Relaxed structures: P42/mnm MoO2(100) on Fm-3m GeTe(111)

7 cells of MoO2(100) on 6 of GeTe(111), with [012] along [1-21]; the film is strained by +1.7% and −3.0% in the plane and +1.1% along its normal. The learned potential PET-MAD placed the film on the substrate, for up to three pairs of terminations. DFT then relaxed up to 6 Å on each side of the interface, with the rest of the substrate held and the rest of the film rigid, and the same atoms of each slab alone.

The interface (42 Ge, 35 Mo, 70 O and 42 Te atoms), relaxed in r2SCAN+rVV10:
189
Lattice="0 7.2808 0 -12.6107 0 0 0 0 51.2" pbc="T T F"
Ge -10.495 6.057 6.803
Ge -6.291 6.057 6.803
Ge -2.088 6.057 6.803
Te -10.505 1.146 8.193
Te -6.301 1.146 8.193
Te -2.098 1.146 8.193
Te -12.596 4.823 8.174
Te -8.393 4.823 8.174
Te -4.189 4.823 8.174
Ge -12.603 0.042 9.728
Ge -8.399 0.042 9.728
Ge -4.196 0.042 9.728
Ge -10.504 3.708 10.245
Ge -6.301 3.708 10.245
Ge -2.097 3.708 10.245
Te -12.607 2.41 11.71
Te -8.403 2.41 11.71
Te -4.2 2.41 11.71
Te -10.508 6.015 11.796
Te -6.304 6.015 11.796
Te -2.101 6.015 11.796
Ge -10.509 1.214 13.477
Ge -6.305 1.214 13.477
Ge -2.102 1.214 13.477
Ge -8.407 4.854 13.477
Ge -4.204 4.854 13.477
Ge 0 4.854 13.477
Te -8.407 0 15.194
Te -4.204 0 15.194
Te 0 0 15.194
Te -10.509 3.64 15.194
Te -6.305 3.64 15.194
Te -2.102 3.64 15.194
Ge -8.407 2.427 16.91
Ge -4.204 2.427 16.91
Ge 0 2.427 16.91
Ge -10.509 6.067 16.91
Ge -6.305 6.067 16.91
Ge -2.102 6.067 16.91
Te -10.509 1.214 18.626
Te -6.305 1.214 18.626
Te -2.102 1.214 18.626
Te -8.407 4.854 18.626
Te -4.204 4.854 18.626
Te 0 4.854 18.626
Ge -8.407 0 20.342
Ge -4.204 0 20.342
Ge 0 0 20.342
Ge -10.509 3.64 20.342
Ge -6.305 3.64 20.342
Ge -2.102 3.64 20.342
Te -8.407 2.427 22.058
Te -4.204 2.427 22.058
Te 0 2.427 22.058
Te -10.509 6.067 22.058
Te -6.305 6.067 22.058
Te -2.102 6.067 22.058
Ge -10.509 1.214 23.774
Ge -6.305 1.214 23.774
Ge -2.102 1.214 23.774
Ge -8.407 4.854 23.774
Ge -4.204 4.854 23.774
Ge 0 4.854 23.774
Te -6.295 3.628 25.403
Te -2.082 3.643 25.396
Te -10.518 3.671 25.402
Te -12.572 0.02 25.494
Te -8.402 0.017 25.479
Te -4.201 7.269 25.47
Ge -10.571 6.018 26.958
Ge -2.316 6.079 27.137
Ge -6.321 6.305 27.111
Ge -0.008 2.303 27.378
Ge -8.38 2.415 27.359
Ge -4.244 2.425 27.426
Te -6.351 1.226 28.81
Te -2.103 1.061 28.89
Te -12.468 4.928 28.916
Te -4.183 4.91 28.922
Te -10.501 1.275 28.952
Te -8.442 4.832 29.025
Ge -2.091 3.667 30.074
Ge -10.547 3.627 30.264
Ge -6.685 3.754 30.896
O -5.455 0.666 31.709
O -1.859 4.707 31.71
O -0.112 7.104 31.727
O -3.465 2.735 31.809
O -8.12 3.179 32.007
O -6.897 5.489 31.967
O -10.326 1.166 32.2
Mo -9.97 3.053 32.9
Mo -1.135 6.068 33.049
Mo -11.849 0.707 33.113
Mo -4.771 1.9 33.066
Mo -6.443 7.108 33.059
Mo -2.877 3.928 33.211
Mo -8.367 4.834 33.158
O -11.855 2.578 33.774
O -2.936 5.791 33.849
O -8.265 6.785 33.84
O -1.124 0.531 33.943
O -6.541 1.606 33.918
O -4.72 3.733 33.881
O -10.168 4.71 33.946
O -3.808 1.064 34.406
O -0.206 5.182 34.404
O -5.575 6.268 34.421
O -9.229 2.132 34.467
O -1.912 3.034 34.491
O -7.414 4.106 34.58
O -10.967 7.185 34.574
Mo -9.162 0.407 35.478
Mo -2.121 1.219 35.519
Mo -7.549 2.284 35.523
Mo -0.119 3.481 35.484
Mo -5.596 4.536 35.529
Mo -11.152 5.368 35.524
Mo -3.823 6.558 35.522
O -9.348 5.839 36.438
O -7.487 0.565 36.522
O -0.33 1.666 36.451
O -5.729 2.716 36.451
O -11.073 3.674 36.53
O -3.896 4.78 36.511
O -2.113 6.816 36.533
O -3.022 2.152 36.944
O -1.184 4.25 36.933
O -4.806 0.095 36.962
O -10.194 1.125 36.955
O -8.403 3.18 36.994
O -6.606 5.29 36.957
O -12.031 6.306 36.974
Mo -11.937 0.793 37.98
Mo -4.73 1.833 37.98
Mo -10.135 2.873 37.98
Mo -2.929 3.913 37.98
Mo -8.334 4.953 37.98
Mo -1.127 5.993 37.98
Mo -6.532 7.033 37.98
O -1.03 0.44 39.039
O -6.434 1.48 39.039
O -11.839 2.52 39.039
O -4.633 3.56 39.039
O -10.037 4.6 39.039
O -2.831 5.64 39.039
O -8.236 6.68 39.039
O -3.739 0.968 39.448
O -9.144 2.008 39.448
O -1.938 3.048 39.448
O -7.343 4.088 39.448
O -0.136 5.128 39.448
O -5.541 6.168 39.448
O -10.945 7.208 39.448
Mo -9.224 0.259 40.426
Mo -2.018 1.299 40.426
Mo -7.423 2.34 40.426
Mo -0.217 3.38 40.426
Mo -5.621 4.42 40.426
Mo -11.026 5.46 40.426
Mo -3.82 6.5 40.426
O -7.516 0.6 41.544
O -0.31 1.64 41.544
O -5.715 2.68 41.544
O -11.119 3.72 41.544
O -3.913 4.76 41.544
O -9.318 5.801 41.544
O -2.112 6.841 41.544
O -4.755 0.03 42.04
O -10.16 1.07 42.04
O -2.954 2.11 42.04
O -8.358 3.15 42.04
O -1.152 4.191 42.04
O -6.557 5.231 42.04
O -11.961 6.271 42.04
Mo -11.945 0.794 42.874
Mo -4.739 1.834 42.874
Mo -10.143 2.874 42.874
Mo -2.937 3.915 42.874
Mo -8.342 4.955 42.874
Mo -1.136 5.995 42.874
Mo -6.54 7.035 42.874
O -5.821 0.948 44.18
O -11.226 1.988 44.18
O -4.02 3.028 44.18
O -9.424 4.068 44.18
O -2.218 5.108 44.18
O -7.623 6.148 44.18
O -0.417 7.188 44.18

The strained slab of P42/mnm MoO2(100) alone (35 Mo and 70 O atoms), relaxed in r2SCAN+rVV10:
105
Lattice="0 7.2808 0 -12.6107 0 0 0 0 25.6" pbc="T T F"
O -5.6 0.686 6.574
O -9.173 3.829 6.586
O -10.879 1.529 6.678
O -3.593 2.684 6.697
O -1.8 4.658 6.716
O -12.582 6.766 6.721
O -6.782 5.344 7.102
Mo -10.242 2.858 7.935
Mo -8.411 4.809 7.947
Mo -6.452 7.035 7.904
Mo -4.826 1.881 7.961
Mo -1.199 5.978 7.958
Mo -11.966 0.752 8.057
Mo -2.967 3.87 8.062
O -3.055 5.756 8.649
O -8.312 6.716 8.645
O -1.234 0.561 8.661
O -6.634 1.585 8.734
O -12.02 2.627 8.738
O -10.264 4.667 8.747
O -4.819 3.684 8.761
O -3.875 1.026 9.292
O -9.28 2.034 9.283
O -1.996 3.022 9.402
O -7.491 4.055 9.405
O -0.312 5.203 9.355
O -5.6 6.252 9.393
O -10.97 7.176 9.371
Mo -9.18 0.339 10.366
Mo -2.187 1.176 10.388
Mo -7.573 2.244 10.384
Mo -0.203 3.477 10.413
Mo -5.716 4.449 10.404
Mo -11.19 5.336 10.399
Mo -3.84 6.573 10.386
O -0.388 1.627 11.318
O -5.773 2.655 11.337
O -9.384 5.782 11.305
O -7.512 0.52 11.393
O -11.123 3.651 11.403
O -3.964 4.732 11.352
O -2.118 6.766 11.391
O -4.831 0.051 11.849
O -10.239 1.086 11.805
O -3.068 2.104 11.817
O -1.24 4.208 11.849
O -6.665 5.243 11.838
O -12.063 6.27 11.843
O -8.457 3.144 11.851
Mo -11.983 0.755 12.857
Mo -4.777 1.795 12.857
Mo -10.181 2.835 12.857
Mo -2.975 3.876 12.857
Mo -8.38 4.916 12.857
Mo -1.174 5.956 12.857
Mo -6.578 6.996 12.857
O -1.076 0.402 13.916
O -6.481 1.442 13.916
O -11.885 2.482 13.916
O -4.679 3.522 13.916
O -10.084 4.562 13.916
O -2.878 5.603 13.916
O -8.282 6.643 13.916
O -3.786 0.93 14.325
O -9.19 1.97 14.325
O -1.984 3.01 14.325
O -7.389 4.05 14.325
O -0.183 5.09 14.325
O -5.587 6.13 14.325
O -10.992 7.171 14.325
Mo -9.271 0.222 15.303
Mo -2.064 1.262 15.303
Mo -7.469 2.302 15.303
Mo -0.263 3.342 15.303
Mo -5.667 4.382 15.303
Mo -11.072 5.422 15.303
Mo -3.866 6.462 15.303
O -7.563 0.562 16.421
O -0.357 1.602 16.421
O -5.761 2.643 16.421
O -11.166 3.683 16.421
O -3.96 4.723 16.421
O -9.364 5.763 16.421
O -2.158 6.803 16.421
O -10.206 1.032 16.917
O -3 2.073 16.917
O -8.404 3.113 16.917
O -1.198 4.153 16.917
O -6.603 5.193 16.917
O -12.008 6.233 16.917
O -4.801 7.273 16.917
Mo -11.991 0.757 17.751
Mo -4.785 1.797 17.751
Mo -10.19 2.837 17.751
Mo -2.983 3.877 17.751
Mo -8.388 4.917 17.751
Mo -1.182 5.957 17.751
Mo -6.587 6.997 17.751
O -5.868 0.91 19.057
O -11.272 1.95 19.057
O -4.066 2.99 19.057
O -9.471 4.03 19.057
O -2.264 5.07 19.057
O -7.669 6.11 19.057
O -0.463 7.151 19.057
